Ti6Al2O (P-3m1)

The starting structure is a guess, made by putting other elements into another crystal's structure, and relaxing or resizing it with learned potentials.

Structure relaxed by r2SCAN in the program VASP. Relaxed separately: PBEsol (GPAW) and the machine-learned potential SevenNet-0.

Computing times, on virtual CPUs of a shared Intel Xeon server
Method | k-points | One run
r2SCAN (VASP) | 5×5×6 | not given
r2SCAN (GPAW) | 5×5×6 | 8.3 min on 8 CPUs
PBEsol (GPAW) | 5×5×6 | 4.5 min on 2 CPUs
SCAN (VASP) | 5×5×6 | not given
SCAN+rVV10 (VASP) | 5×5×6 | not given
sX-LDA (VASP) | 3×3×3 | not given
SevenNet-0 | n/a | under 1 s on 1 CPU
PBEsol+DMFT (w2dynamics) | 8×6×6 | not given
One run is the wall time to compute the 9-atom cell from scratch, at fixed geometry with those k-points, plus any analysis of its bands, orbitals and charges, which differs between methods. Semilocal runs correct the energies, forces and stresses of sX-LDA (VASP) for a coarse k-mesh, and a single run's time leaves them out. DMFT's k-points and times are for primitive cells, which can have fewer atoms, and one run covers its bands and all the iterations of its loop.

The crystal is trigonal (P-3m1). Its primitive cell in POSCAR format:
Ti6Al2O
1.0
5.7833 0 0
-2.8917 5.0085 0
0 0 4.6741
O Al Ti
1 2 6
Direct
0 0 0
0.6667 0.3333 0.7555
0.3333 0.6667 0.2445
0.3396 0.1698 0.2629
0.6604 0.8302 0.7371
0.8302 0.1698 0.2629
0.1698 0.8302 0.7371
0.8302 0.6604 0.2629
0.1698 0.3396 0.7371

At 0 K, PBEsol finds it unstable against strain.

Property | Method and value
Formation energy (eV/atom) | r2SCAN gives −0.939, PBEsol gives −0.887, SevenNet-0 gives −0.830
Volume per atom (Å³) | r2SCAN gives 15.04, PBEsol gives 14.72, SevenNet-0 gives 15.11
Highest TO phonon at Γ (cm⁻¹) | PBEsol gives 497, SevenNet-0 gives 409

It has no band gap in r2SCAN. It has none in sX-LDA either. Dynamical mean-field theory (PBEsol+DMFT in w2dynamics; U = 4.6 eV and J = 0.57 eV on Ti d; a static U of 8 eV on O p) describes the paramagnet at 600 K. Such results depend on U and J, and some true Mott insulators stay metals. The paramagnet is a Fermi liquid. It has a mass enhancement of 1.3 and no large unscreened d moment.